Relaxed crystal structures

TaXeF7 (P1), relaxed in r2SCAN+D4:
{"group": "P1", "cell": {"a": 5.49, "b": 5.095, "c": 6.122, "alpha": 107.18, "beta": 81.55, "gamma": 94.39}, "sites": [["Ta", "1a", 0.999, 0.003, 0.993], ["Xe", "1a", 0.5406, 0.6737, 0.3889], ["F", "1a", 0.8088, 0.2475, 0.9189], ["F", "1a", 0.3088, 0.1207, 0.8885], ["F", "1a", 0.6458, 0.8708, 0.1183], ["F", "1a", -0.0438, 0.7418, 0.7089], ["F", "1a", 0.9936, 0.2399, 0.2971], ["F", "1a", 0.1001, 0.7238, 0.1033], ["F", "1a", 0.4472, 0.5009, 0.6318]]}

WXeOF6 (P1), relaxed in r2SCAN+D4:
{"group": "P1", "cell": {"a": 5.637, "b": 5.107, "c": 5.982, "alpha": 109.21, "beta": 81.38, "gamma": 96.66}, "sites": [["W", "1a", 0.015, 0.009, 0.987], ["Xe", "1a", 0.532, 0.6694, 0.378], ["F", "1a", 0.8297, 0.2276, 0.8992], ["O", "1a", 0.2947, 0.1163, 0.8944], ["F", "1a", 0.6388, 0.8715, 0.1191], ["F", "1a", 0.9465, 0.7204, 0.7151], ["F", "1a", 0.9789, 0.2533, 0.2979], ["F", "1a", 0.0837, 0.7446, 0.1179], ["F", "1a", 0.4308, 0.4815, 0.6161]]}

AuXeF7 (P1), relaxed in r2SCAN+D4:
{"group": "P1", "cell": {"a": 5.348, "b": 5.228, "c": 5.884, "alpha": 109.16, "beta": 80.72, "gamma": 97.98}, "sites": [["Au", "1a", 0.985, 0.998, 0.998], ["Xe", "1a", 0.5385, 0.6525, 0.3817], ["F", "1a", 0.8493, 0.2332, 0.8706], ["F", "1a", 0.3185, 0.1263, 0.9028], ["F", "1a", 0.6341, 0.8665, 0.0967], ["F", "1a", 0.9846, 0.7269, 0.6883], ["F", "1a", 0.9825, 0.2665, 0.3097], ["F", "1a", 0.1112, 0.7594, 0.13], ["F", "1a", 0.4506, 0.468, 0.6196]]}

AuXeF5 (Cm), relaxed in r2SCAN+D4:
{"group": "Cm", "cell": {"a": 6.946, "b": 5.35, "c": 6.379, "beta": 93.82}, "sites": [["Au", "2a", 0, 0, 0], ["Xe", "2a", 0.3393, 0, 0.56], ["F", "2a", 0.0576, 0, 0.6973], ["F", "2a", 0.2724, 0, 0.0795], ["F", "2a", 0.5825, 0, 0.4303], ["F", "2a", 0.7299, 0, 0.9037], ["F", "2a", 0.9381, 0, 0.2856]]}

AuXeF3 (Cm), relaxed in r2SCAN+D4:
{"group": "Cm", "cell": {"a": 6.253, "b": 5.449, "c": 6.384, "beta": 109.45}, "sites": [["Au", "2a", 0, 0, 0], ["Xe", "2a", 0.2533, 0, 0.4172], ["F", "2a", 0.2635, 0, 0.9073], ["F", "2a", 0.7344, 0, 0.0902], ["F", "2a", 0.8086, 0, 0.6925]]}

BiXeF7 (P1), relaxed in r2SCAN+D4:
{"group": "P1", "cell": {"a": 5.603, "b": 5.102, "c": 6.108, "alpha": 107.83, "beta": 81.63, "gamma": 94.58}, "sites": [["Bi", "1a", 0.993, 0, 0.996], ["Xe", "1a", 0.5329, 0.6716, 0.3949], ["F", "1a", 0.8115, 0.2596, 0.9054], ["F", "1a", 0.3219, 0.1246, 0.8918], ["F", "1a", 0.6353, 0.8621, 0.1174], ["F", "1a", 0.9626, 0.7272, 0.6893], ["F", "1a", 0.9826, 0.254, 0.3173], ["F", "1a", 0.1086, 0.7168, 0.1149], ["F", "1a", 0.4436, 0.5049, 0.6401]]}

IrXeF7 (P1), relaxed in r2SCAN+D4:
{"group": "P1", "cell": {"a": 5.41, "b": 5.234, "c": 5.829, "alpha": 108.49, "beta": 81.08, "gamma": 97.88}, "sites": [["Ir", "1a", 0.988, 0.999, 0.997], ["Xe", "1a", 0.5394, 0.6548, 0.3805], ["F", "1a", 0.8547, 0.2429, 0.8861], ["F", "1a", 0.3148, 0.1335, 0.9079], ["F", "1a", 0.6417, 0.8532, 0.0849], ["F", "1a", 0.9947, 0.7375, 0.6904], ["F", "1a", 0.9742, 0.2545, 0.3075], ["F", "1a", 0.1081, 0.7523, 0.1168], ["F", "1a", 0.4509, 0.475, 0.6279]]}

TaXeF7 (P21), relaxed in r2SCAN+D4:
{"group": "P2_1", "cell": {"a": 5.749, "b": 8.584, "c": 7.082, "beta": 98.25}, "sites": [["Ta", "2a", 0.015, 0, 0.1653], ["Xe", "2a", 0.3964, 0.1357, 0.6241], ["F", "2a", 0.0445, 0.782, 0.1975], ["F", "2a", 0.0694, 0.2143, 0.2098], ["F", "2a", 0.1499, 0.5011, 0.6201], ["F", "2a", 0.231, -0.0027, 0.9903], ["F", "2a", 0.2479, 0.5107, 0.0164], ["F", "2a", 0.3196, 0.9883, 0.3758], ["F", "2a", 0.4607, 0.2657, 0.8472]]}

PaXeF7 (P1), relaxed in r2SCAN+D4:
{"group": "P1", "cell": {"a": 5.139, "b": 4.382, "c": 7.171, "alpha": 95.07, "beta": 82.94, "gamma": 78.97}, "sites": [["Pa", "1a", 0.997, 0.002, 0.994], ["Xe", "1a", 0.5274, 0.7659, 0.4335], ["F", "1a", 0.8327, 0.4964, 0.9691], ["F", "1a", 0.3581, 0.0806, 0.8662], ["F", "1a", 0.5908, 1.0278, 0.2005], ["F", "1a", 0.9437, 0.9017, 0.716], ["F", "1a", 1.0348, 0.1878, 0.2638], ["F", "1a", 0.2535, 0.6348, 0.0789], ["F", "1a", 0.4819, 0.5083, 0.6376]]}

TaXeF7 (P1), relaxed in r2SCAN+D4:
{"group": "P1", "cell": {"a": 5.079, "b": 5.026, "c": 6.602, "alpha": 99.54, "beta": 81.36, "gamma": 84.16}, "sites": [["Ta", "1a", 0.997, 0.002, 0.994], ["Xe", "1a", 0.5437, 0.693, 0.4041], ["F", "1a", 0.7697, 0.3067, 0.9656], ["F", "1a", 0.3145, 0.0756, 0.8516], ["F", "1a", 0.6298, 0.9201, 0.1561], ["F", "1a", 0.9061, 0.7978, 0.7537], ["F", "1a", 1.0394, 0.1828, 0.2614], ["F", "1a", 0.1278, 0.6764, 0.0749], ["F", "1a", 0.4644, 0.491, 0.6257]]}
